Relaxed surfaces of ZnMoN2 (P63mc)

Miller indices refer to the conventional cell with roughly a = 2.9 Å, c = 11.2 Å. A slab's termination, or an adsorbate's site, needn't be the most stable one. Unless it was free, the lattice is the bulk crystal's, which may come from another functional.

A (0001) slab (4 Mo, 8 N and 4 Zn atoms), relaxed in r2SCAN with the first 6 atoms held:
16
Lattice="2.927 0 0 0 5.0697 0 0 0 25.8489" pbc="T T F"
N 1.463 0.845 11.04
N 0 3.38 11.04
Zn 1.463 0.845 12.924
Zn 0 3.38 12.924
N 0 1.69 14.14
N 1.463 4.225 14.14
Zn 1.463 4.287 7.466
N 1.463 0.806 8.64
N 0 3.416 8.553
Mo 1.463 2.514 9.788
Mo 0 0.014 9.872
Mo 1.463 2.525 15.432
Mo 0 0.014 15.513
N 0 1.72 16.659
N 1.463 4.17 16.72
Zn 0 3.285 17.936

A (10-10) slab (10 Mo, 20 N and 10 Zn atoms), relaxed in r2SCAN:
40
Lattice="2.927 0 0 0 11.2689 0 0 0 27.2542" pbc="T T F"
Mo 0 2.883 7.387
N 1.463 1.589 8.093
N 1.463 4.118 8.086
Zn 1.463 6.017 8.29
Zn 0 0.25 8.622
N 0 7.102 9.031
N 0 9.704 9.086
Mo 1.463 2.859 9.822
Mo 1.463 8.538 9.819
N 0 1.54 10.638
N 0 4.033 10.687
Zn 0 5.937 10.688
Zn 1.463 0.274 11.35
N 1.463 7.161 11.53
N 1.463 9.66 11.549
Mo 0 2.818 12.345
Mo 0 8.448 12.385
N 1.463 1.488 13.171
N 1.463 4.025 13.189
Zn 1.463 5.913 13.266
Zn 0 0.279 13.989
N 0 7.122 14.084
N 0 9.659 14.066
Mo 1.463 2.814 14.869
Mo 1.463 8.452 14.91
N 0 1.527 15.724
N 0 4.026 15.706
Zn 0 5.909 15.904
Zn 1.463 0.303 16.566
N 1.463 7.174 16.616
N 1.463 9.668 16.567
Mo 0 2.904 17.435
Mo 0 8.494 17.432
N 1.463 1.468 18.223
N 1.463 4.07 18.168
Zn 1.463 5.885 18.632
Zn 0 0.382 18.964
N 0 7.224 19.162
N 0 9.752 19.168
Mo 1.463 8.517 19.868

A (0001) slab (2 Mo, 4 N and 2 Zn atoms), relaxed in r2SCAN with the first 3 atoms held:
8
Lattice="2.927 0 0 -1.4635 2.5348 0 0 0 24.6339" pbc="T T F"
Zn 1.463 0.845 11.709
N 0 1.69 12.924
Mo 0 0 14.25
N 1.463 0.845 7.506
Mo 0 0 8.553
N 1.463 0.845 9.83
N 0 1.69 15.432
Zn 0 1.69 17.396

A (10-11) slab (10 Mo, 20 N and 10 Zn atoms), relaxed in r2SCAN with the first 15 atoms held:
40
Lattice="2.927 0 0 1.4635 11.5505 0 0 0 27.0666" pbc="T T F"
Zn 2.927 5.055 11.266
Mo 2.927 1.665 12.236
N 1.463 6.055 12.357
N 1.463 0.187 12.77
N 1.463 8.528 12.914
N 1.463 2.66 13.326
Zn 1.463 10.366 13.327
Mo 2.927 7.162 13.473
Zn 1.463 4.499 13.739
Mo 1.463 1.109 14.709
N 2.927 5.499 14.83
N 1.463 11.181 15.243
N 2.927 7.972 15.387
N 2.927 2.104 15.799
Zn 2.927 9.81 15.8
Mo 2.926 2.916 7.447
N 1.463 1.474 7.796
N 1.462 9.633 8.039
Zn 4.39 11.548 7.977
N 1.463 3.949 8.436
Zn 1.463 5.946 8.516
Mo 2.926 8.407 8.649
Mo 1.463 2.286 9.779
N 2.927 6.644 9.926
N 2.927 0.8 10.26
N 2.927 9.108 10.495
Zn 2.927 10.994 10.747
N 2.927 3.215 10.888
Mo 1.463 7.712 11.026
Mo 1.464 6.635 15.913
Zn 2.927 3.869 16.337
N 1.464 4.967 17.161
Mo 2.927 0.599 17.251
N 2.927 10.546 17.689
N 1.464 7.31 18.104
N 1.464 1.594 18.226
Zn 1.463 9.249 18.164
Mo 2.927 5.864 18.329
Zn 1.464 3.263 19.189
N 2.927 4.566 19.603

A (10-12) slab (20 Mo, 40 N and 20 Zn atoms), relaxed in r2SCAN with the first 28 atoms held:
80
Lattice="5.854 0 0 0 12.3568 0 0 0 26.1384" pbc="T T F"
N 1.463 11.318 10.873
N 4.39 11.318 10.873
Zn 0 9.863 11.145
Zn 2.927 9.863 11.145
N 1.463 4.793 11.644
N 4.39 4.793 11.644
N 1.463 1.273 11.913
N 4.39 1.273 11.913
Zn 1.463 2.992 12.686
Zn 4.39 2.992 12.686
N 1.463 7.105 12.684
N 4.39 7.105 12.684
Mo 0 5.655 12.958
Mo 2.927 5.655 12.958
Mo 1.463 11.833 12.958
Mo 4.39 11.833 12.958
N 0 10.278 13.185
N 2.927 10.278 13.185
Zn 1.463 8.823 13.457
Zn 4.39 8.823 13.457
N 0 3.753 13.955
N 2.927 3.753 13.955
N 0 0.233 14.225
N 2.927 0.233 14.225
Zn 0 1.952 14.998
Zn 2.927 1.952 14.998
N 0 6.065 14.996
N 2.927 6.065 14.996
N 1.463 3.364 7.483
Zn 1.462 5.384 7.786
Zn 4.387 4.535 8.03
N 4.39 9.155 8.053
N 1.464 9.204 8.171
Zn 4.391 11.084 8.261
Mo 1.463 1.852 8.43
N 2.955 0.225 8.466
N 5.826 0.225 8.466
Mo 4.39 1.7 8.531
Mo 0.016 7.879 8.489
Mo 2.911 7.878 8.489
Zn 1.464 11.128 8.454
N 2.943 5.884 9.291
N 5.838 5.885 9.292
N 0.012 2.346 9.785
N 2.915 2.346 9.785
Zn 0.002 4.141 10.328
Zn 2.924 4.14 10.329
N 0.003 8.135 10.427
N 2.924 8.135 10.427
Mo 4.391 6.677 10.642
Mo 0.009 0.494 10.66
Mo 2.918 0.494 10.66
Mo 1.464 6.673 10.654
Mo 1.461 4.654 15.243
Mo 4.393 4.634 15.262
Mo 0 10.823 15.296
Mo 2.928 10.815 15.307
N 1.469 9.259 15.507
N 4.385 9.262 15.507
Zn 0 7.777 15.728
Zn 2.93 7.783 15.839
N 1.461 2.745 16.103
N 4.392 2.736 16.147
N 1.479 11.528 16.612
N 4.377 11.527 16.612
Mo 2.865 3.354 17.449
Mo 0.064 3.377 17.452
N 4.38 4.792 17.509
N 1.474 4.879 17.543
Mo 1.391 9.696 17.57
Mo 4.461 9.692 17.572
N 5.837 7.961 17.68
Zn 1.456 0.627 17.916
Zn 4.396 0.662 17.873
N 2.934 8.212 17.899
Zn 1.499 6.733 18.004
Zn 4.375 6.66 17.973
N 2.922 1.838 18.46
N 0.003 1.856 18.451
N 0.005 10.326 18.687

A (20-21) slab (18 Mo, 36 N and 18 Zn atoms), relaxed in r2SCAN with the first 27 atoms held:
72
Lattice="2.927 0 0 1.4635 22.68 0 0 0 26.8168" pbc="T T F"
Zn 2.927 22.513 11.204
Mo 1.463 19.344 11.698
N 2.927 12.333 11.76
N 1.463 6.639 11.97
N 2.927 14.852 12.043
Mo 2.927 2.263 12.328
N 1.463 9.159 12.253
Zn 2.927 16.725 12.254
Zn 1.463 11.031 12.464
N 1.463 0.851 13.019
Mo 2.927 7.862 12.958
N 1.463 17.838 13.229
N 1.463 3.371 13.303
Zn 1.463 5.243 13.513
N 1.463 20.357 13.513
Mo 2.927 13.461 13.587
Zn 1.463 22.229 13.723
Mo 2.927 19.06 14.217
N 1.463 12.05 14.279
N 2.927 6.356 14.489
N 1.463 14.569 14.562
Mo 1.463 1.98 14.847
N 2.927 8.875 14.772
Zn 1.463 16.441 14.773
Zn 2.927 10.748 14.983
N 2.927 0.568 15.538
Mo 1.463 7.579 15.477
Mo 2.927 2.813 7.41
N 1.463 1.45 7.973
N 1.463 3.975 8.228
Zn 2.927 0.033 8.306
N 1.463 20.828 8.51
Zn 1.463 5.854 8.624
Mo 2.927 14.126 8.699
N 1.463 12.75 9.221
Mo 2.927 19.695 9.259
Zn 1.463 17.26 9.409
N 2.927 6.872 9.465
N 1.463 15.274 9.547
Zn 2.927 11.342 9.696
Mo 1.463 2.536 9.826
N 2.927 9.46 9.826
Mo 1.463 8.22 10.417
N 2.927 1.143 10.503
N 2.927 18.14 10.748
N 2.927 3.629 10.8
Zn 2.927 5.531 10.98
N 2.927 20.644 10.999
Mo 1.463 13.777 11.089
N 2.927 3.054 15.808
N 2.927 17.585 15.752
N 2.927 20.075 16.003
Mo 1.463 13.186 16.147
Zn 2.927 4.879 16.162
Zn 2.927 21.968 16.275
Mo 1.463 18.802 16.714
N 2.927 11.655 16.78
N 1.463 6.044 16.891
N 2.927 14.263 16.994
Mo 2.927 1.795 17.43
Zn 1.463 10.412 17.388
Zn 2.927 16.061 17.536
N 1.463 8.487 17.556
N 1.463 0.269 18.048
Mo 2.927 7.077 17.95
N 1.463 2.893 18.29
N 1.463 17.333 18.269
N 1.463 19.847 18.599
Zn 1.463 21.767 18.642
Zn 1.463 4.639 19.098
Mo 2.927 18.526 19.126
N 2.927 5.962 19.386

A (10-13) slab (10 Mo, 20 N and 10 Zn atoms), relaxed in r2SCAN with the first 15 atoms held:
40
Lattice="2.927 0 0 1.4635 13.5948 0 0 0 24.3888" pbc="T T F"
Zn 1.463 7.232 10.445
N 2.927 8.712 10.424
Mo 1.463 10.283 10.465
Zn 2.927 0.198 10.795
Mo 1.463 2.777 11.516
N 2.927 4.252 11.492
N 2.927 10.814 11.843
N 1.463 0.733 12.175
Zn 2.927 5.814 12.546
N 1.463 7.294 12.526
Mo 2.927 8.865 12.567
Zn 2.927 12.375 12.896
Mo 2.927 1.359 13.617
N 1.463 2.835 13.594
N 1.463 9.396 13.944
N 2.927 7.004 7.375
Mo 1.464 5.699 7.599
N 2.928 13.495 7.754
Zn 2.927 8.92 7.894
N 1.464 3.694 7.971
Zn 1.47 1.755 8.214
N 1.463 10.316 8.22
Mo 2.927 11.888 8.468
Mo 2.927 4.141 9.431
N 1.464 5.633 9.515
N 1.464 12.22 9.855
N 2.927 2.131 10.089
N 1.464 12.904 14.197
N 2.927 5.86 14.594
Zn 1.464 4.337 14.696
Mo 1.463 7.457 14.691
Zn 1.464 10.964 15.046
Mo 2.927 13.366 15.62
N 2.927 1.218 15.855
N 2.927 7.891 16.181
N 2.927 11.514 16.368
Mo 2.927 5.905 16.57
Zn 2.927 2.936 16.686
N 1.464 4.346 16.797
Zn 2.927 9.673 16.781

A (20-23) slab (18 Mo, 36 N and 18 Zn atoms), relaxed in r2SCAN with the first 31 atoms held:
72
Lattice="2.927 0 0 1.4635 23.7862 0 0 0 25.977" pbc="T T F"
N 2.927 2.764 10.879
Mo 2.927 13.375 10.893
N 2.927 8.643 11.079
N 1.463 11.849 11.27
Zn 2.927 4.549 11.482
Mo 1.463 7.226 11.493
N 1.463 17.728 11.47
Zn 2.927 10.428 11.682
Mo 2.927 1.077 12.094
N 1.463 14.252 12.08
N 1.463 20.131 12.28
N 2.927 23.337 12.471
N 1.463 5.43 12.671
Zn 1.463 16.037 12.683
Mo 2.927 18.714 12.694
Zn 1.463 21.916 12.883
N 1.463 1.953 13.281
Mo 1.463 12.565 13.295
N 1.463 7.832 13.481
N 2.927 11.039 13.671
Zn 1.463 3.739 13.883
Mo 2.927 6.416 13.895
N 2.927 16.918 13.872
Zn 1.463 9.618 14.084
Mo 1.463 0.267 14.495
N 2.927 13.441 14.482
N 2.927 19.32 14.682
N 1.463 22.527 14.872
N 2.927 4.62 15.072
Zn 2.927 15.227 15.084
Mo 1.463 17.904 15.096
Mo 2.927 2.821 7.435
N 1.463 1.347 7.635
N 1.463 21.751 7.557
Zn 1.463 23.665 7.636
Mo 2.927 20.549 8.162
N 1.463 3.738 8.533
Mo 1.463 14.156 8.597
N 1.463 9.361 8.694
Zn 1.463 5.706 8.798
Zn 1.463 11.246 8.916
N 2.927 12.706 8.854
N 2.927 18.753 9.03
Mo 2.927 8.091 9.18
Mo 1.463 1.959 9.693
N 2.927 15.111 9.654
N 2.927 0.443 10.025
Zn 2.927 17.015 10.006
N 2.927 21.04 10.022
N 2.927 6.255 10.315
Mo 1.463 19.558 10.322
Zn 2.927 22.878 10.394
Zn 2.927 21.097 15.325
N 2.927 1.136 15.678
Mo 2.927 11.806 15.769
N 1.463 10.165 16.035
N 2.927 6.919 16.092
N 1.463 16.107 16.157
Mo 1.463 5.466 16.278
Zn 2.927 2.951 16.351
Zn 2.927 8.839 16.365
N 1.463 12.681 16.844
Mo 1.463 23.24 16.948
N 1.463 18.35 17.328
N 2.927 21.619 17.261
Mo 2.927 16.884 17.406
N 1.463 3.849 17.471
Zn 1.463 20.261 17.594
N 1.463 0.328 18.02
Zn 1.463 14.243 17.96
Zn 1.463 2.171 18.343
N 2.927 15.477 18.552

A (10-15) slab (14 Mo, 28 N and 14 Zn atoms), relaxed in r2SCAN with the first 21 atoms held:
56
Lattice="2.927 0 0 1.4635 16.9595 0 0 0 26.3043" pbc="T T F"
N 2.927 0.17 10.869
Mo 1.463 15.063 11.088
Mo 2.927 5.636 11.93
Zn 2.927 10.217 11.996
N 2.927 3.492 12.062
Zn 2.927 1.422 12.277
N 1.463 7.071 12.273
N 1.463 11.656 12.343
N 2.927 15.235 12.553
Mo 2.927 13.168 12.772
Mo 1.463 3.741 13.614
N 1.463 1.598 13.747
Zn 1.463 8.323 13.681
N 2.927 5.177 13.957
N 2.927 9.762 14.027
Zn 2.927 16.487 13.961
N 1.463 13.341 14.238
Mo 1.463 11.274 14.456
Mo 2.927 1.847 15.298
Zn 2.927 6.429 15.365
N 1.463 16.663 15.431
N 1.463 0.898 7.379
N 2.927 3.83 7.542
Mo 2.927 2.073 7.921
Zn 2.927 5.539 8.252
Zn 2.927 14.315 8.33
N 2.927 7.383 8.703
Mo 2.927 9.402 8.802
N 1.463 10.657 8.772
N 1.463 15.537 9.004
Mo 1.463 0.031 9.408
N 1.463 2.072 9.429
Zn 1.463 12.427 9.685
Mo 1.463 7.479 10.252
N 1.463 5.438 10.409
Zn 1.463 3.511 10.563
N 2.927 8.921 10.665
N 2.927 13.542 10.69
Zn 1.463 14.617 15.56
N 1.463 3.291 15.662
N 1.463 7.917 15.675
N 2.927 11.473 15.916
Mo 2.927 9.425 16.165
N 2.927 14.748 16.971
Mo 2.927 16.891 16.983
N 2.927 1.309 17.34
Zn 1.463 4.493 17.276
N 2.927 5.982 17.412
Zn 2.927 12.712 17.359
Mo 1.463 7.466 17.595
N 1.463 9.483 17.717
Zn 2.927 2.818 18.522
Mo 1.463 14.921 18.52
Zn 1.463 11.048 18.771
N 1.463 12.933 18.757
N 2.927 16.099 19.005

A (10-13) slab (20 Mo, 40 N and 20 Zn atoms), relaxed in r2SCAN with the first 32 atoms held:
80
Lattice="5.854 0 0 1.4635 13.5948 0 0 0 25.4187" pbc="T T F"
N 2.927 7.088 11.142
N 5.854 7.088 11.142
Mo 1.463 5.613 11.166
Mo 4.39 5.613 11.166
N 1.463 0.055 11.492
N 4.39 0.055 11.492
N 1.463 3.569 11.825
N 4.39 3.569 11.825
Zn 2.927 8.65 12.196
Zn 5.854 8.65 12.196
N 1.463 10.13 12.175
N 4.39 10.13 12.175
Mo 2.927 11.701 12.216
Mo 5.854 11.701 12.216
Zn 1.463 1.616 12.546
Zn 4.39 1.616 12.546
N 1.463 5.67 13.243
N 4.39 5.67 13.243
Mo 2.927 4.195 13.267
Mo 5.854 4.195 13.267
N 1.463 12.231 13.594
N 4.39 12.231 13.594
N 2.927 2.151 13.926
N 5.854 2.151 13.926
Zn 1.463 7.232 14.297
Zn 4.39 7.232 14.297
N 2.927 8.712 14.277
N 5.854 8.712 14.277
Mo 1.463 10.283 14.318
Mo 4.39 10.283 14.318
Zn 2.927 0.198 14.647
Zn 5.854 0.198 14.647
Zn 3.39 3.15 7.134
N 1.394 2.724 7.202
Zn 4.248 9.627 7.652
Zn 0.946 4.473 7.879
N 1.445 6.314 7.867
Zn 2.904 11.647 7.921
N 1.462 13.16 7.943
Zn 5.798 11.58 7.954
N 4.415 13.183 7.953
Mo 1.481 1.121 8.121
Mo 4.385 0.956 8.161
N 4.371 7.832 8.213
Mo 2.846 6.978 9.067
Mo 5.931 7.082 9.091
N 1.453 8.418 9.255
N 2.92 1.514 9.505
N 5.848 1.541 9.468
N 5.848 5.069 9.727
N 2.936 5.073 9.773
Zn 1.475 10.149 10.024
N 2.893 11.637 10.076
N 5.908 11.647 10.067
Mo 4.378 13.104 10.132
Mo 1.481 13.164 10.147
Zn 2.937 3.199 10.34
Zn 5.818 3.188 10.375
Mo 1.476 2.78 15.375
Mo 4.378 2.791 15.379
N 2.917 4.247 15.396
N 5.865 4.239 15.399
N 2.909 10.784 15.722
N 5.873 10.783 15.722
N 1.46 0.714 15.893
N 4.394 0.724 15.891
N 4.391 7.156 16.244
Zn 2.876 5.907 16.338
Zn 5.902 5.901 16.337
Mo 3.002 8.875 16.402
Mo 5.779 8.873 16.401
N 1.464 7.377 16.505
Zn 2.768 12.215 17.13
Zn 6.015 12.209 17.134
Mo 2.927 1.172 17.31
Mo 5.853 1.302 17.313
N 1.451 2.53 17.495
N 4.402 2.532 17.498
N 4.392 9.299 17.606
N 4.395 13.078 18.035
